Relaxed structures: I-4 ZnIn2Se4(100) on F-43m InP(100)

1 cell of ZnIn2Se4(100) on 4 of InP(100), with [010] along [001]; the film is strained by +3.2% and +1.9% in the plane and −2.9% along its normal. The learned potential PET-MAD placed the film on the substrate, for up to three pairs of terminations. DFT then relaxed up to 6 Å on each side of the interface, with the rest of the substrate held and the rest of the film rigid, and the same atoms of each slab alone.

The interface (48 In, 32 P, 32 Se and 8 Zn atoms), relaxed in r2SCAN+rVV10:
120
Lattice="4.162 4.162 0 -8.3241 8.3241 0 0 0 60.48" pbc="T T F"
P 0.004 6.188 7.15
P -4.158 10.35 7.15
In -1.606 6.25 8.972
In 1.603 6.253 8.982
In -5.768 10.412 8.972
In -2.56 10.415 8.982
P -2.086 4.17 10.384
P 2.081 4.167 10.38
P -6.248 8.332 10.384
P -2.081 8.329 10.38
In -0.003 0.025 11.879
In -0.002 4.137 11.875
In -4.165 4.187 11.879
In -4.164 8.3 11.875
P 0 2.081 13.343
P -4.162 6.243 13.343
P 0 6.243 13.343
P -4.162 10.405 13.343
In -2.081 2.081 14.815
In 2.081 2.081 14.815
In -6.243 6.243 14.815
In -2.081 6.243 14.815
P -2.081 4.162 16.286
P 2.081 4.162 16.286
P -6.243 8.324 16.286
P -2.081 8.324 16.286
In 0 0 17.758
In -4.162 4.162 17.758
In 0 4.162 17.758
In -4.162 8.324 17.758
P 0 2.081 19.229
P -4.162 6.243 19.229
P 0 6.243 19.229
P -4.162 10.405 19.229
In -2.081 2.081 20.701
In 2.081 2.081 20.701
In -6.243 6.243 20.701
In -2.081 6.243 20.701
P -2.081 4.162 22.172
P 2.081 4.162 22.172
P -6.243 8.324 22.172
P -2.081 8.324 22.172
In 0 0 23.644
In -4.162 4.162 23.644
In 0 4.162 23.644
In -4.162 8.324 23.644
P 0 2.081 25.115
P -4.162 6.243 25.115
P 0 6.243 25.115
P -4.162 10.405 25.115
In -6.24 6.248 26.588
In -2.079 6.221 26.564
In 2.08 6.166 26.582
In -6.239 10.37 26.605
P -2.022 4.125 28.032
P -2.133 8.29 28.048
P 2.161 4.124 28.084
P -6.248 8.289 28.08
In 0.007 8.31 29.349
In 0.065 3.81 29.473
In -4.191 8.566 29.561
In -4.108 12.375 29.703
Se -4.22 6.191 31.025
Se 0.073 6.162 30.954
P 0.393 1.986 31.126
P -4.319 10.375 31.222
Zn -2.322 10.273 32.338
In -1.724 1.995 32.393
In -2.055 6.151 32.544
Se -6.182 8.27 33.586
Se 2.081 3.926 33.719
Se -1.872 8.342 33.876
Se -2.085 4.037 34.014
Zn 0.117 4.06 35.192
In -4.142 8.229 35.189
In -4.079 12.373 35.18
Se 0.068 6.223 36.367
Se -4.154 5.969 36.488
Se 0.244 2.061 36.643
Se -4.164 10.299 36.766
In 2.146 6.157 37.942
Zn -1.992 10.278 37.945
In -1.999 6.136 37.957
Se -6.171 8.277 39.134
Se 2.084 3.913 39.261
Se -1.837 8.304 39.414
Se -2.083 4.056 39.536
Zn 0.089 4.035 40.715
In -4.097 8.238 40.713
In -4.08 12.379 40.727
Se 0.072 6.196 41.905
Se -4.159 5.994 42.032
Se 0.244 2.061 42.184
Se -4.164 10.299 42.307
In -1.999 6.136 43.498
In 2.146 6.157 43.483
Zn -1.992 10.278 43.486
Se -6.171 8.277 44.675
Se 2.084 3.913 44.802
Se -1.837 8.304 44.955
Se -2.083 4.056 45.077
Zn 0.089 4.035 46.256
In -4.097 8.238 46.254
In -4.08 12.379 46.269
Se 0.072 6.196 47.446
Se -4.159 5.994 47.573
Se 0.244 2.061 47.726
Se -4.164 10.299 47.848
In -2.002 6.121 49.038
In 2.133 6.163 49.024
Zn -1.961 10.264 49.016
Se -6.334 8.218 50.237
Se 2.184 3.939 50.343
Se -1.862 8.284 50.524
Se -2.052 4.064 50.645
In -4.209 8.869 51.444
Zn 0.156 3.491 51.535
In -8.312 8.323 52.113
Se 0.09 2.138 53.414
Se -4.026 10.301 53.462

The strained slab of I-4 ZnIn2Se4(100) alone (16 In, 32 Se and 8 Zn atoms), relaxed in r2SCAN+rVV10:
56
Lattice="4.162 4.162 0 -8.3241 8.3241 0 0 0 35.84" pbc="T T F"
Se 0.227 5.846 6.566
Se -4.098 5.923 6.609
In -1.958 5.99 7.892
Zn -5.436 5.819 8.496
In 1.662 6.066 8.577
Se -6.031 8.037 9.375
Se 2.267 3.714 9.492
Se -1.723 7.96 9.694
Se -1.846 4.019 9.787
Zn 0.279 3.787 10.988
In -3.962 8.038 10.985
In -3.913 12.168 11.001
Se 0.234 5.974 12.178
Se -4.014 5.781 12.309
Se 0.395 1.848 12.458
Se -4.012 10.086 12.581
In -1.847 5.923 13.772
In 2.298 5.944 13.757
Zn -1.84 10.065 13.76
Se -6.02 8.063 14.949
Se 2.235 3.7 15.076
Se -1.686 8.091 15.229
Se -1.931 3.843 15.351
Zn 0.241 3.822 16.53
In -3.945 8.025 16.527
In -3.928 12.166 16.542
Se 0.223 5.982 17.72
Se -4.008 5.781 17.846
Se 0.395 1.848 17.999
Se -4.012 10.086 18.122
In -1.847 5.923 19.313
In 2.298 5.944 19.298
Zn -1.84 10.065 19.301
Se -6.02 8.063 20.49
Se 2.235 3.7 20.617
Se -1.686 8.091 20.77
Se -1.931 3.843 20.892
Zn 0.241 3.822 22.071
In -3.945 8.025 22.068
In -3.928 12.166 22.083
Se 0.223 5.982 23.261
Se -4.008 5.781 23.387
Se 0.395 1.848 23.54
Se -4.012 10.086 23.663
In 2.284 5.95 24.839
Zn -1.809 10.05 24.831
In -1.85 5.908 24.853
Se -6.182 8.005 26.052
Se 2.336 3.725 26.158
Se -1.71 8.07 26.339
Se -1.901 3.85 26.46
Zn 0.307 3.278 27.349
In -4.058 8.655 27.259
In -3.998 12.272 27.928
Se 0.241 1.925 29.229
Se -3.875 10.088 29.277

The interface (48 In, 32 P, 32 Se and 8 Zn atoms), relaxed in r2SCAN+rVV10:
120
Lattice="4.162 4.162 0 -8.3241 8.3241 0 0 0 60.48" pbc="T T F"
In -0.001 0.005 7.501
In -4.163 4.167 7.501
P 0.001 2.387 7.709
P 0.001 5.946 7.707
P -4.161 6.549 7.709
P -4.161 10.108 7.707
In -2.08 6.242 9.262
In 2.078 6.243 9.263
In -6.242 10.404 9.262
In -2.084 10.405 9.263
P -2.088 4.161 10.75
P -6.25 8.323 10.75
P 2.088 4.16 10.75
P -2.074 8.322 10.75
In 0 0 12.213
In -4.162 4.162 12.213
In 0 4.162 12.213
In -4.162 8.324 12.213
P 0 2.081 13.685
P -4.162 6.243 13.685
P 0 6.243 13.685
P -4.162 10.405 13.685
In -2.081 2.081 15.156
In 2.081 2.081 15.156
In -6.243 6.243 15.156
In -2.081 6.243 15.156
P -2.081 4.162 16.628
P 2.081 4.162 16.628
P -6.243 8.324 16.628
P -2.081 8.324 16.628
In 0 0 18.099
In -4.162 4.162 18.099
In 0 4.162 18.099
In -4.162 8.324 18.099
P 0 2.081 19.571
P -4.162 6.243 19.571
P 0 6.243 19.571
P -4.162 10.405 19.571
In -2.081 2.081 21.042
In 2.081 2.081 21.042
In -6.243 6.243 21.042
In -2.081 6.243 21.042
P -2.081 4.162 22.514
P 2.081 4.162 22.514
P -6.243 8.324 22.514
P -2.081 8.324 22.514
In 0 0 23.985
In -4.162 4.162 23.985
In 0 4.162 23.985
In -4.162 8.324 23.985
P -0.009 2.077 25.437
P -4.203 10.394 25.43
P 0.026 6.234 25.456
P -4.174 6.252 25.455
In -6.298 6.309 26.919
In -2.07 6.348 26.93
In 2.089 6.114 26.984
In -6.272 10.357 26.959
P -1.903 4.149 28.248
P -1.875 8.42 28.425
P 2.314 4.053 28.475
P -6.608 8.334 28.493
In -4.227 8.144 29.071
In 0.138 3.981 29.766
Se 0.348 6.589 30.491
Se -3.91 6.089 30.732
In -1.413 2.593 31.753
In -1.703 6.549 32.045
Zn -5.48 6.529 32.44
Se -5.968 8.776 33.089
Se 2.394 4.468 33.151
Se -1.791 4.484 33.625
Se -1.691 8.662 33.597
In 0.266 0.423 34.733
Zn 0.407 4.566 34.663
In -3.972 8.744 34.794
Se 0.346 6.709 35.921
Se -3.918 6.471 36.046
Se 0.51 2.581 36.19
Se -3.898 10.819 36.313
In -1.75 2.515 37.489
Zn -5.888 6.636 37.492
In -1.733 6.656 37.504
Se -5.906 8.796 38.681
Se 2.35 4.433 38.808
Se -1.571 8.824 38.961
Se -1.817 4.576 39.083
In 0.348 0.413 40.275
Zn 0.355 4.555 40.262
In -3.831 8.758 40.26
Se 0.337 6.715 41.452
Se -3.893 6.514 41.578
Se 0.51 2.581 41.732
Se -3.898 10.819 41.854
In -1.75 2.515 43.03
Zn -5.888 6.636 43.033
In -1.733 6.656 43.045
Se -5.906 8.796 44.222
Se 2.35 4.433 44.349
Se -1.571 8.824 44.502
Se -1.817 4.576 44.624
In 0.348 0.413 45.816
Zn 0.355 4.555 45.803
In -3.831 8.758 45.801
Se 0.337 6.715 46.993
Se -3.893 6.514 47.12
Se 0.51 2.581 47.273
Se -3.898 10.819 47.395
In -1.763 2.521 48.571
Zn -5.857 6.621 48.563
In -1.736 6.641 48.585
Se -6.068 8.738 49.784
Se 2.45 4.458 49.89
Se -1.596 8.803 50.071
Se -1.786 4.584 50.192
In -3.944 9.388 50.991
Zn 0.421 4.011 51.082
In 0.278 0.519 51.66
Se 0.355 2.658 52.961
Se -3.761 10.821 53.009
